Relaxed point defects in Cs6PtGa4S10 (P-1)

Each is one defect in a periodic cell, named by the atoms that it adds and removes. Nearby atoms may have rearranged, and its site needn't be the most stable one. Unless it was free, the lattice is the bulk crystal's, which may come from another functional.

S in place of one Ga atom (Cs18Ga11Pt3S31, charge +1), loosely relaxed in r2SCAN:
63
Lattice="0.3296 6.9983 -10.3172 9.0077 8.8817 0.0031 4.2361 -10.7556 -10.3111" pbc="T T T"
Cs 7.454 0.138 -19.273
S 5.551 -2.856 -18.605
Cs 10.38 4.297 -18.516
S 11.466 7.257 -16.624
S 8.376 2.06 -16.455
Ga 10.29 0.824 -16.429
Cs 5.783 4.12 -15.886
Cs 4.48 -4.471 -15.591
Cs 6.453 -0.761 -15.008
S 3.863 1.353 -14.61
S 11.223 1.745 -14.56
S 8.051 -4.136 -14.332
Ga 9.059 2.458 -14.294
S 9.205 4.872 -14.087
Cs 11.016 7.807 -12.779
S 6.401 -6.627 -12.564
S 7.843 1.781 -12.642
S 7.189 6.992 -12.552
S 9.749 11.222 -12.61
Cs 9.417 -1.313 -12.482
S 7.999 5.079 -12.454
Ga 6.756 -4.323 -12.397
S 4.995 -2.912 -12.344
Ga 10.214 13.493 -12.342
Cs 4.756 2.942 -11.613
Cs 12.165 3.004 -11.523
S 9.09 5.496 -10.715
S 7.61 -3.623 -10.449
Pt 5.909 -1.978 -10.359
S 2.092 5.275 -10.391
Pt 0.411 6.962 -10.282
Pt 7.616 7.257 -10.294
S 4.205 -0.325 -10.249
S 11.641 -0.247 -10.177
S 5.874 8.789 -9.983
Cs 8.851 1.861 -9.291
Cs 1.55 1.934 -9.073
S 6.859 -1.035 -8.398
Ga 5.11 0.388 -8.319
Ga 3.482 -8.434 -8.222
Cs 2.447 -2.628 -8.213
S 3.818 -6.125 -8.059
S 5.541 2.677 -8.103
S 8.313 7.701 -8.092
Ga 6.799 9.376 -8.003
S 7.378 11.615 -7.962
Cs 4.351 6.223 -7.927
S 3.808 0.207 -6.395
Ga 2.536 -6.379 -6.213
Ga 4.275 2.426 -6.218
S 2.393 3.707 -6.078
S 9.679 3.829 -6.144
S 5.611 9.339 -6.028
Cs 7.681 0.954 -5.549
Cs 7.296 6.129 -4.988
Cs 9.302 9.866 -4.91
S 5.289 3.084 -4.261
Ga 10.658 4.521 -4.181
Ga 3.412 4.38 -4.138
S 2.122 -2.15 -3.99
Cs 3.293 0.736 -2.091
S 8.163 7.932 -1.946
Cs 6.116 4.953 -1.198

Cs in place of one S atom (Cs19Ga12Pt3S29, charge +1), loosely relaxed in r2SCAN:
63
Lattice="0.3296 6.9983 -10.3172 9.0077 8.8817 0.0031 4.2361 -10.7556 -10.3111" pbc="T T T"
Cs 7.481 0.263 -19.375
S 5.489 -2.787 -18.621
Cs 10.28 4.188 -18.288
S 11.38 7.282 -16.726
Ga 10.396 0.56 -16.433
S 8.399 1.663 -16.088
Cs 4.257 -4.513 -15.459
Cs 6.194 -1.055 -15.531
Cs 5.97 4.059 -15.408
S 3.857 1.286 -14.6
S 11.367 1.487 -14.544
S 8.066 -3.944 -14.421
S 9.738 4.98 -14.402
Ga 11.017 11.496 -14.429
Ga 9.431 2.728 -14.287
Cs 9.438 -1.112 -12.855
S 6.345 6.088 -12.779
S 6.387 -6.374 -12.609
Ga 6.804 -4.088 -12.459
Cs 10.972 7.899 -12.515
S 9.782 11.277 -12.535
S 5.093 -2.631 -12.411
Ga 1.237 4.673 -12.363
Ga 8.415 5.195 -12.437
S 8.385 2.772 -12.228
Cs 4.757 3.097 -11.606
Cs 12.146 3.071 -11.544
Pt 7.556 7.055 -10.983
S 7.71 -3.405 -10.521
S 2.136 5.379 -10.44
Pt 5.883 -1.91 -10.293
Pt 0.404 7.002 -10.314
S 11.587 -0.285 -10.238
S 5.821 8.624 -10.215
S 4.204 -0.249 -10.129
Cs 8.571 0.811 -9.349
Cs 1.62 2.116 -9.067
S 8.794 7.915 -9.106
Cs 8.215 4.551 -8.912
Ga 7.039 9.25 -8.431
Ga 3.39 -8.396 -8.292
S 3.747 -6.087 -8.096
S 6.484 -1.386 -8.064
Ga 5.01 0.333 -8.121
S 7.279 11.595 -8.098
S 5.597 2.59 -8.023
Cs 4.227 6.382 -7.952
Cs 2.777 -2.602 -7.912
S 6.066 9.029 -6.284
S 3.735 0.333 -6.196
Ga 4.269 2.536 -6.155
Ga 11.498 2.498 -6.218
S 2.414 3.866 -6.114
S 9.623 3.786 -6.016
Cs 7.576 0.863 -5.121
Cs 9.444 9.832 -5.005
Cs 7.349 6.14 -4.829
S 5.287 3.293 -4.256
Ga 3.407 4.579 -4.181
S 2.135 -2.172 -4.027
Cs 3.232 0.884 -2.214
S 8.179 7.985 -1.988
Cs 6.109 4.917 -1.19

Cs in place of one S atom (Cs19Ga12Pt3S29, charge +3), loosely relaxed in r2SCAN:
63
Lattice="0.3296 6.9983 -10.3172 9.0077 8.8817 0.0031 4.2361 -10.7556 -10.3111" pbc="T T T"
Cs 7.513 0.224 -19.464
S 5.449 -2.853 -18.698
Cs 10.398 4.388 -18.65
S 11.516 7.323 -16.67
Ga 3.008 0.66 -16.504
Ga 10.178 0.496 -16.351
S 8.188 1.757 -16.106
Cs 6.237 -1.282 -15.807
Cs 5.844 4.349 -15.774
Cs 4.305 -4.676 -15.635
Ga 9.583 2.812 -14.801
S 4.039 1.356 -14.572
S 11.225 1.423 -14.452
S 7.996 -4.109 -14.444
Ga 2.148 2.662 -14.426
S 9.636 4.96 -14.412
Cs 9.59 -1.472 -12.754
S 6.235 -6.44 -12.601
Cs 11.079 7.906 -12.644
S 9.816 11.217 -12.609
Ga 6.75 -4.18 -12.484
Cs 6.595 0.741 -12.453
Ga 8.425 5.208 -12.516
S 6.618 6.382 -12.465
S 5.103 -2.625 -12.446
Ga 10.203 13.492 -12.341
Cs 12.152 3.284 -11.461
Cs 4.693 3.709 -11.216
S 7.642 -3.499 -10.538
S 9.084 5.169 -10.462
Pt 13.198 -1.864 -10.351
Pt 5.969 -1.84 -10.366
S 11.582 -0.102 -10.307
S 1.88 5.284 -10.306
Pt 7.487 6.958 -10.308
S 4.288 -0.133 -10.215
S 5.849 8.621 -10.08
Cs 1.447 1.911 -9.061
Cs 8.982 1.964 -8.887
S 6.911 -0.965 -8.372
Ga 3.444 -8.359 -8.332
Cs 2.578 -2.61 -8.257
S 8.419 7.738 -8.283
Ga 5.195 0.496 -8.248
S 3.933 -6.093 -8.061
Ga 6.768 9.264 -8.136
S 5.651 2.758 -7.937
Cs 4.235 6.216 -7.886
S 7.112 11.576 -7.929
S 3.828 0.235 -6.402
Ga 4.253 2.449 -6.15
S 2.328 3.665 -6.082
S 9.853 3.891 -6.073
S 5.587 9.055 -6.115
Cs 7.647 1.07 -5.194
Cs 9.415 9.562 -5.193
Cs 7.299 5.956 -5.142
S 5.159 3.108 -4.149
Ga 3.302 4.418 -4.147
S 2.305 -2.143 -3.841
S 8.188 7.96 -2.083
Cs 3.021 0.913 -2.046
Cs 6.184 4.872 -1.233

Cs in place of one S atom (Cs19Ga12Pt3S29, charge -1), loosely relaxed in r2SCAN:
63
Lattice="0.3296 6.9983 -10.3172 9.0077 8.8817 0.0031 4.2361 -10.7556 -10.3111" pbc="T T T"
Cs 7.562 0.374 -19.286
S 5.457 -2.824 -18.733
Cs 10.107 4.305 -18.15
S 11.5 7.299 -16.665
Ga 10.243 0.652 -16.307
S 8.213 1.565 -15.91
Cs 6.225 -1.298 -15.796
Cs 4.104 -4.643 -15.462
Cs 6.137 4.302 -15.536
S 3.992 1.337 -14.669
S 11.637 1.271 -14.684
S 8.029 -4.007 -14.434
Ga 2.103 2.593 -14.449
S 9.716 4.665 -14.337
Ga 9.39 2.357 -13.739
Cs 9.68 -1.221 -12.942
Cs 10.701 7.566 -12.595
S 9.842 11.217 -12.579
S 6.442 -6.414 -12.541
Ga 6.803 -4.116 -12.455
Cs 6.488 0.786 -12.461
Ga 8.044 4.439 -12.454
S 6.878 6.587 -12.541
S 5.047 -2.705 -12.376
Ga 10.234 13.501 -12.385
Cs 12.079 3.092 -11.66
Cs 4.832 3.984 -11.347
S 7.745 -3.354 -10.567
S 9.17 5.338 -10.519
Pt 13.189 -1.893 -10.356
S 2.004 5.397 -10.421
Pt 7.579 7.087 -10.351
Pt 5.937 -1.841 -10.34
S 4.154 -0.251 -10.164
S 11.427 -0.296 -10.209
S 5.848 8.712 -10.127
Cs 8.909 2.148 -9.174
Cs 1.449 2.016 -9.101
S 6.884 -0.886 -8.385
Ga 3.369 -8.424 -8.34
Ga 5.111 0.49 -8.269
S 8.491 7.897 -8.282
S 3.782 -6.126 -8.18
Cs 2.517 -2.671 -8.177
Ga 6.775 9.367 -8.194
S 5.521 2.784 -8.108
S 7.023 11.677 -8.076
Cs 4.292 6.331 -7.951
Ga 2.602 -6.363 -6.252
S 3.903 0.297 -6.304
Ga 4.284 2.537 -6.21
S 5.641 9.109 -6.204
S 2.364 3.764 -6.078
S 9.726 3.792 -6.052
Cs 9.441 9.582 -5.271
Cs 7.692 0.831 -5.236
Cs 7.373 6.124 -5.19
S 5.302 3.291 -4.305
Ga 3.376 4.521 -4.172
S 2.235 -2.185 -3.964
Cs 3.319 0.91 -2.271
S 8.152 7.887 -2.062
Cs 6.138 4.955 -1.256

Cs in place of one S atom (Cs19Ga12Pt3S29, charge +2, atomic moments summing to 0.5 μB), relaxed in r2SCAN:
63
Lattice="0.3296 6.9983 -10.3172 9.0077 8.8817 0.0031 4.2361 -10.7556 -10.3111" pbc="T T T"
Cs 7.534 0.214 -19.41
S 5.478 -2.824 -18.731
Cs 10.311 4.379 -18.492
S 11.533 7.34 -16.686
Ga 10.137 0.587 -16.327
S 8.165 1.785 -16.077
Cs 6.226 -1.273 -15.795
Cs 5.872 4.382 -15.69
Cs 4.24 -4.687 -15.609
S 4.022 1.355 -14.572
S 9.813 5.014 -14.561
S 8.016 -4.098 -14.41
S 11.14 1.416 -14.408
Ga 2.121 2.634 -14.429
Ga 9.346 2.805 -14.421
Cs 9.575 -1.431 -12.752
Ga 8.526 4.843 -12.656
S 6.29 -6.447 -12.559
Cs 10.984 7.854 -12.593
S 9.799 11.206 -12.604
Ga 6.756 -4.17 -12.459
Cs 6.6 0.736 -12.493
S 6.768 6.211 -12.491
S 5.099 -2.626 -12.437
Ga 10.187 13.48 -12.345
Cs 12.153 3.248 -11.513
Cs 4.629 3.712 -11.262
S 9.252 5.24 -10.587
S 7.636 -3.47 -10.512
Pt 13.195 -1.873 -10.353
Pt 5.964 -1.809 -10.367
Pt 7.584 6.917 -10.369
S 11.545 -0.145 -10.277
S 1.903 5.298 -10.336
S 4.277 -0.104 -10.232
S 5.915 8.58 -10.134
Cs 1.426 1.93 -9.057
Cs 8.984 2.035 -8.946
S 6.89 -0.923 -8.371
Ga 3.449 -8.356 -8.341
Ga 5.162 0.52 -8.254
S 8.456 7.737 -8.314
Cs 2.605 -2.616 -8.229
Ga 6.782 9.258 -8.161
S 3.917 -6.079 -8.092
S 5.618 2.783 -7.958
Cs 4.248 6.232 -7.912
S 7.111 11.575 -7.933
S 3.801 0.262 -6.401
Ga 2.678 -6.325 -6.205
S 5.58 9.101 -6.158
Ga 4.248 2.471 -6.149
S 2.331 3.703 -6.063
S 9.828 3.874 -6.081
Cs 7.681 1.019 -5.212
Cs 7.317 6.003 -5.151
Cs 9.342 9.662 -5.127
S 5.188 3.125 -4.166
Ga 3.32 4.431 -4.128
S 2.232 -2.154 -3.885
Cs 3.143 0.85 -2.095
S 8.141 7.911 -2.054
Cs 6.149 4.904 -1.217

Cs in place of one S atom (Cs19Ga12Pt3S29, charge -2, atomic moments summing to 0.8 μB), relaxed in r2SCAN:
63
Lattice="0.3296 6.9983 -10.3172 9.0077 8.8817 0.0031 4.2361 -10.7556 -10.3111" pbc="T T T"
Cs 7.567 0.376 -19.281
S 5.462 -2.812 -18.743
Cs 10.077 4.337 -18.226
S 11.503 7.316 -16.684
Ga 10.235 0.635 -16.256
S 8.199 1.539 -15.876
Cs 6.217 -1.346 -15.751
Cs 6.177 4.326 -15.595
Cs 4.072 -4.708 -15.507
S 3.982 1.341 -14.661
S 11.622 1.223 -14.621
Ga 2.096 2.604 -14.46
S 8.081 -4.052 -14.436
S 9.707 4.638 -14.328
Ga 9.352 2.333 -13.688
Cs 9.611 -1.26 -12.878
S 6.41 -6.452 -12.563
S 5.035 -2.754 -12.566
Cs 10.795 7.556 -12.607
S 9.806 11.232 -12.611
Ga 6.791 -4.127 -12.456
Ga 8.035 4.453 -12.453
S 6.866 6.593 -12.53
Cs 6.444 0.7 -12.403
Ga 10.224 13.509 -12.396
Cs 12.085 3.189 -11.675
Cs 4.8 3.925 -11.345
S 7.796 -3.48 -10.58
S 9.185 5.361 -10.53
Pt 13.199 -1.873 -10.372
S 1.992 5.387 -10.424
Pt 5.944 -1.856 -10.325
Pt 7.589 7.1 -10.349
S 11.461 -0.248 -10.238
S 4.08 -0.107 -10.155
S 5.844 8.712 -10.103
Cs 8.889 2.145 -9.197
Cs 1.447 2.002 -9.097
Ga 3.384 -8.399 -8.349
S 6.952 -0.771 -8.277
Ga 5.136 0.51 -8.292
S 8.488 7.882 -8.263
S 3.799 -6.105 -8.178
Cs 2.595 -2.616 -8.245
Ga 6.774 9.359 -8.164
S 5.537 2.837 -8.082
S 7.029 11.664 -8.028
Cs 4.294 6.318 -7.944
Ga 2.609 -6.346 -6.259
S 3.89 0.307 -6.314
Ga 4.287 2.534 -6.212
S 5.633 9.091 -6.181
S 2.362 3.759 -6.084
S 9.746 3.833 -6.087
Cs 9.443 9.591 -5.279
Cs 7.716 0.867 -5.213
Cs 7.35 6.108 -5.182
S 5.292 3.251 -4.285
Ga 3.372 4.496 -4.163
S 2.245 -2.181 -3.96
Cs 3.325 0.901 -2.269
S 8.161 7.919 -2.085
Cs 6.117 4.95 -1.246

Ga in place of one S atom (Cs18Ga13Pt3S29, charge +1), loosely relaxed in r2SCAN:
63
Lattice="0.3296 6.9983 -10.3172 9.0077 8.8817 0.0031 4.2361 -10.7556 -10.3111" pbc="T T T"
Cs 7.5 0.173 -19.35
S 5.507 -2.868 -18.596
Cs 10.279 4.272 -18.337
S 11.525 7.304 -16.577
Ga 10.349 0.531 -16.435
S 8.378 1.686 -16.144
Cs 5.984 4.171 -15.622
Cs 4.251 -4.57 -15.443
Cs 6.212 -1.084 -15.43
S 3.919 1.393 -14.574
S 11.314 1.425 -14.538
S 9.704 4.965 -14.366
S 8.013 -4.016 -14.323
Ga 9.399 2.693 -14.315
S 6.33 6.065 -12.802
S 6.318 -6.478 -12.562
Cs 9.259 -1.079 -12.556
Cs 11.036 7.885 -12.621
S 9.722 11.247 -12.606
Ga 8.337 5.058 -12.456
Ga 6.728 -4.194 -12.378
Ga 10.151 13.535 -12.373
S 4.997 -2.759 -12.308
S 8.333 2.707 -12.269
Cs 4.798 3.105 -11.573
Cs 12.089 3.007 -11.509
Pt 7.496 6.948 -10.953
S 7.628 -3.516 -10.439
S 2.042 5.323 -10.434
Pt 5.924 -1.872 -10.305
Pt 0.341 6.97 -10.278
S 5.816 8.601 -10.267
S 4.255 -0.195 -10.182
S 11.547 -0.271 -10.126
Ga 8.233 5.309 -9.315
Cs 1.619 2.084 -9.085
S 8.73 7.837 -9.045
Cs 8.876 1.636 -8.93
Ga 6.934 9.23 -8.417
Ga 3.46 -8.427 -8.212
S 6.781 -1.065 -8.246
Ga 5.118 0.466 -8.218
S 3.867 -6.124 -8.058
Cs 2.795 -2.639 -8.079
S 7.266 11.527 -8.1
S 5.58 2.745 -8.004
Cs 4.24 6.238 -7.974
S 3.802 0.294 -6.309
S 5.956 8.993 -6.315
Ga 2.594 -6.341 -6.185
Ga 4.258 2.514 -6.155
S 2.363 3.793 -6.06
S 9.709 3.812 -6.106
Cs 7.594 0.909 -5.152
Cs 7.297 6.035 -4.96
Cs 9.391 9.769 -5.014
S 5.224 3.205 -4.194
Ga 10.681 4.526 -4.152
Ga 3.354 4.503 -4.121
S 2.061 -2.131 -4.019
Cs 3.132 0.828 -2.179
S 8.086 7.974 -1.956
Cs 6.064 4.984 -1.202

Ga in place of one S atom (Cs18Ga13Pt3S29, charge -1), relaxed in r2SCAN:
63
Lattice="0.3296 6.9983 -10.3172 9.0077 8.8817 0.0031 4.2361 -10.7556 -10.3111" pbc="T T T"
Cs 7.333 0.194 -19.417
S 5.438 -2.942 -18.575
Cs 10.207 4.312 -18.344
S 11.426 7.233 -16.593
Ga 10.244 0.629 -16.511
S 8.31 1.835 -16.48
Cs 4.186 -4.635 -15.481
Cs 6.284 -0.971 -15.44
Cs 6.049 4.242 -15.257
S 3.827 1.283 -14.52
S 11.194 1.334 -14.547
Ga 9.244 2.565 -14.492
S 9.665 4.775 -14.525
S 7.99 -3.963 -14.362
Ga 10.95 11.446 -14.434
S 6.297 -6.46 -12.664
S 7.888 2.153 -12.748
Cs 9.302 -1.13 -12.623
S 9.688 11.268 -12.556
Cs 10.839 7.698 -12.468
Ga 6.699 -4.171 -12.431
Ga 10.158 13.553 -12.409
S 4.97 -2.731 -12.331
Ga 8.614 4.56 -12.275
S 6.805 6.053 -12.278
Cs 4.759 3.086 -11.539
Cs 12.039 3.066 -11.526
S 7.594 -3.5 -10.486
S 2.058 5.351 -10.481
Pt 5.871 -1.888 -10.294
Pt 0.339 6.982 -10.32
Pt 7.658 7 -10.317
S 11.535 -0.268 -10.154
S 5.679 8.975 -10.17
S 4.151 -0.263 -10.089
Ga 9.365 5.364 -9.953
Cs 8.826 1.794 -9.168
Cs 1.552 2.019 -9.09
S 8.563 7.988 -8.342
Ga 6.817 9.404 -8.327
Ga 3.402 -8.481 -8.198
S 6.76 -1.081 -8.24
Ga 5.107 0.441 -8.182
Cs 4.413 6.315 -8.194
S 5.597 2.72 -8.064
S 3.798 -6.191 -8
S 7.34 11.689 -8.014
Cs 2.899 -2.684 -7.698
S 5.617 9.157 -6.301
S 3.905 0.351 -6.182
Ga 4.331 2.582 -6.178
Ga 11.513 2.457 -6.144
S 2.434 3.848 -6.149
S 9.613 3.716 -6.038
Cs 7.348 6.211 -5.229
Cs 9.366 9.781 -5.191
Cs 7.599 0.823 -5.075
S 5.312 3.35 -4.261
Ga 3.374 4.563 -4.186
S 2.085 -2.206 -4.05
Cs 3.438 0.775 -2.272
S 8.148 8.042 -2.058
Cs 6.073 5.106 -1.2

Ga in place of one S atom (Cs18Ga13Pt3S29, charge -3), relaxed in r2SCAN:
63
Lattice="0.3296 6.9983 -10.3172 9.0077 8.8817 0.0031 4.2361 -10.7556 -10.3111" pbc="T T T"
Cs 7.3 0.304 -19.385
S 5.515 -2.916 -18.588
Ga 3.775 -1.508 -18.511
Cs 10.268 4.363 -18.371
Ga 10.335 0.721 -16.574
S 8.441 1.974 -16.556
S 11.482 7.115 -16.588
Ga 11.862 9.331 -16.375
Cs 4.178 -4.593 -15.388
Cs 6.446 -0.81 -15.304
Cs 6.03 4.125 -15.207
S 11.252 1.336 -14.574
S 7.943 -3.93 -14.364
S 3.834 1.171 -14.437
Ga 9.21 2.487 -14.379
Ga 10.951 11.325 -14.374
S 9.644 4.682 -14.177
S 7.763 1.629 -12.943
Cs 9.506 -1.244 -12.702
S 6.252 -6.381 -12.611
S 9.754 11.265 -12.457
Ga 10.235 13.548 -12.494
Ga 6.688 -4.104 -12.402
S 6.563 6.099 -12.368
S 4.965 -2.671 -12.256
Cs 10.707 7.697 -12.16
Ga 8.368 4.641 -11.867
Cs 4.992 3.017 -11.456
Cs 11.879 3.159 -11.523
S 2.173 5.377 -10.591
S 7.647 -3.445 -10.477
Pt 7.541 7.066 -10.47
S 5.626 9.278 -10.315
Pt 5.89 -1.866 -10.207
S 11.588 -0.249 -10.169
S 4.178 -0.238 -9.981
Ga 8.809 5.155 -9.525
Cs 8.747 1.671 -9.307
Cs 1.691 2.195 -9.063
S 8.667 8.216 -8.701
Cs 4.473 6.48 -8.467
Ga 6.881 9.574 -8.529
S 6.754 -1.106 -8.108
S 7.449 11.83 -8.066
Ga 5.102 0.424 -8.046
S 3.752 -6.202 -7.945
S 5.566 2.703 -7.937
Cs 2.781 -2.711 -7.835
S 5.733 9.234 -6.464
S 3.873 0.302 -6.067
Ga 4.285 2.548 -6.078
S 2.382 3.816 -6.054
Cs 7.386 5.94 -6.113
S 9.579 3.469 -5.891
Cs 9.286 9.648 -5.314
Cs 7.596 0.674 -4.939
S 2.083 -2.329 -4.181
S 5.291 3.382 -4.202
Ga 3.352 4.591 -4.134
Cs 3.35 0.864 -2.313
S 8.296 8.098 -2.177
Cs 6.164 5.287 -1.324
Pt 0.103 0.013 -0.06

Ga in place of one S atom (Cs18Ga13Pt3S29, charge -2, atomic moments summing to 0.3 μB), loosely relaxed in r2SCAN:
63
Lattice="0.3296 6.9983 -10.3172 9.0077 8.8817 0.0031 4.2361 -10.7556 -10.3111" pbc="T T T"
Cs 7.351 0.254 -19.395
S 5.498 -2.926 -18.608
Ga 3.776 -1.493 -18.519
Cs 10.262 4.353 -18.383
Ga 10.33 0.71 -16.581
S 11.457 7.123 -16.622
S 8.427 1.956 -16.549
Ga 11.857 9.337 -16.39
Cs 4.195 -4.573 -15.409
Cs 6.432 -0.762 -15.239
Cs 6.006 4.128 -15.215
S 11.242 1.345 -14.58
S 3.795 1.179 -14.433
Ga 9.238 2.517 -14.428
Ga 10.915 11.344 -14.391
S 7.934 -3.9 -14.35
S 9.653 4.716 -14.206
S 7.787 1.804 -12.898
Cs 9.49 -1.216 -12.68
S 6.26 -6.385 -12.623
S 9.738 11.28 -12.457
Ga 10.214 13.558 -12.485
Ga 6.676 -4.103 -12.395
S 6.604 5.991 -12.3
S 4.95 -2.669 -12.239
Cs 10.676 7.693 -12.162
Ga 8.416 4.499 -12.004
Cs 4.862 3.006 -11.462
Cs 11.917 3.163 -11.5
S 2.15 5.399 -10.583
S 7.625 -3.44 -10.467
Pt 7.542 7.019 -10.417
S 5.698 9.176 -10.315
Pt 5.876 -1.864 -10.202
S 11.618 -0.236 -10.193
S 4.152 -0.255 -9.968
Ga 8.939 5.145 -9.64
Cs 8.729 1.594 -9.27
Cs 1.668 2.189 -9.055
S 8.681 8.183 -8.663
Ga 6.903 9.548 -8.5
Cs 4.396 6.469 -8.435
S 6.72 -1.137 -8.095
S 7.427 11.819 -8.078
Ga 5.096 0.422 -8.047
S 5.585 2.702 -7.965
S 3.804 -6.205 -7.924
Cs 2.794 -2.725 -7.796
S 5.743 9.222 -6.452
S 3.882 0.344 -6.059
Ga 4.308 2.586 -6.094
S 2.414 3.862 -6.087
Cs 7.429 5.944 -6.137
S 9.569 3.471 -5.913
Cs 9.317 9.698 -5.268
Cs 7.567 0.684 -4.93
S 2.042 -2.305 -4.184
S 5.311 3.425 -4.223
Ga 3.358 4.617 -4.142
Cs 3.405 0.846 -2.322
S 8.276 8.114 -2.135
Cs 6.133 5.265 -1.316
Pt 0.1 0.024 -0.062

Ga in place of one Cs atom (Cs17Ga13Pt3S30, charge +2), relaxed in r2SCAN:
63
Lattice="0.3296 6.9983 -10.3172 9.0077 8.8817 0.0031 4.2361 -10.7556 -10.3111" pbc="T T T"
Cs 7.409 -0.002 -19.159
S 5.091 -2.999 -18.849
Cs 10.247 4.264 -17.894
S 11.349 7.3 -16.634
Ga 10.199 0.67 -16.549
S 8.272 1.913 -16.383
Cs 6.005 4.345 -15.501
Cs 4.412 -4.335 -15.41
S 3.904 1.445 -14.759
S 11.283 1.515 -14.723
S 8.084 -4.042 -14.517
Ga 9.341 2.669 -14.495
S 9.723 4.911 -14.394
Cs 7.138 -0.546 -14.095
S 8.086 2.443 -12.619
Cs 11.14 7.736 -12.627
S 9.73 11.1 -12.629
Ga 7.054 -4.094 -12.505
Ga 8.429 4.736 -12.461
Ga 9.989 13.34 -12.437
S 6.683 -6.338 -12.329
S 6.636 6.081 -12.349
S 5.317 -2.77 -12.131
Cs 12.024 3.194 -11.742
Cs 4.771 3.078 -11.597
Ga 10.271 -2.122 -11.214
S 8.284 -3.046 -10.692
S 9.372 5.483 -10.576
Pt 12.856 -1.929 -10.512
S 11.2 -0.203 -10.454
S 1.611 5.304 -10.507
Pt 7.568 7.003 -10.361
Pt 6.358 -1.674 -10.302
S 4.442 -0.373 -10.121
S 5.759 8.512 -10.115
Cs 8.68 2.252 -9.182
Cs 1.519 1.908 -9.054
S 8.515 7.927 -8.394
S 3.573 -6.236 -8.331
S 7.108 -0.75 -8.264
Ga 6.749 9.317 -8.266
Ga 12.19 0.412 -8.242
Ga 5.206 0.47 -8.176
S 7.153 11.614 -8.17
Cs 2.542 -2.657 -8.096
S 5.319 2.792 -8.107
Cs 4.067 6.232 -8.041
S 3.875 0.224 -6.288
Ga 11.513 2.533 -6.295
S 5.532 9.202 -6.297
Ga 4.186 2.474 -6.162
S 9.605 3.776 -6.146
S 2.252 3.675 -5.885
Cs 7.187 6.102 -5.495
Cs 9.173 9.726 -5.294
Cs 7.647 0.876 -5.036
S 5.297 3.196 -4.299
Ga 10.609 4.476 -4.24
Ga 3.43 4.471 -4.101
S 1.792 -2.125 -4.034
Cs 3.316 0.777 -2.343
S 7.719 7.958 -2.268
Cs 6.097 4.574 -1.252

Ga in place of one Cs atom (Cs17Ga13Pt3S30, charge +1, atomic moments summing to 0.7 μB), loosely relaxed in r2SCAN:
63
Lattice="0.3296 6.9983 -10.3172 9.0077 8.8817 0.0031 4.2361 -10.7556 -10.3111" pbc="T T T"
Cs 7.384 -0.097 -19.13
S 5.209 -2.975 -18.775
Cs 10.295 4.297 -18.113
S 11.341 7.293 -16.683
Ga 10.22 0.685 -16.549
S 8.296 1.928 -16.406
Cs 4.426 -4.289 -15.482
Cs 5.976 4.331 -15.496
S 3.927 1.382 -14.735
S 11.313 1.573 -14.749
Ga 9.353 2.704 -14.519
S 8.048 -4.045 -14.445
S 9.694 4.949 -14.409
Cs 7.104 -0.551 -14.109
S 8.112 2.446 -12.626
Cs 11.048 7.76 -12.628
S 9.759 11.134 -12.625
Ga 8.443 4.745 -12.455
Ga 6.943 -4.121 -12.439
Ga 10.038 13.404 -12.442
S 6.614 -6.392 -12.326
S 6.66 6.108 -12.347
S 5.153 -2.803 -12.201
Ga 9.946 -1.831 -11.706
Cs 12.046 3.124 -11.716
Cs 4.729 3.108 -11.596
S 8.061 -3.101 -10.66
Pt 13.024 -1.944 -10.458
S 1.817 5.306 -10.519
S 9.363 5.451 -10.542
S 11.339 -0.305 -10.373
Pt 6.179 -1.731 -10.344
Pt 7.57 6.989 -10.331
S 4.317 -0.324 -10.148
S 5.775 8.523 -10.104
Cs 8.764 2.18 -9.172
Cs 1.506 1.974 -9.044
S 3.629 -6.216 -8.288
S 7.008 -0.805 -8.326
Ga 12.233 0.399 -8.293
S 8.506 7.897 -8.345
Ga 5.151 0.474 -8.214
Ga 6.758 9.308 -8.242
S 7.167 11.603 -8.176
Cs 2.531 -2.662 -8.056
S 5.354 2.79 -8.089
Cs 4.128 6.208 -8.02
S 3.863 0.232 -6.299
Ga 11.539 2.507 -6.29
Ga 4.188 2.479 -6.154
S 5.574 9.206 -6.245
S 9.634 3.77 -6.124
S 2.248 3.665 -5.883
Cs 7.233 6.118 -5.324
Cs 9.185 9.688 -5.175
Cs 7.626 0.897 -5.147
S 5.274 3.205 -4.278
Ga 10.661 4.461 -4.214
Ga 3.39 4.473 -4.071
S 1.939 -2.162 -4.042
Cs 3.285 0.751 -2.311
S 7.88 7.909 -2.135
Cs 6.109 4.68 -1.256
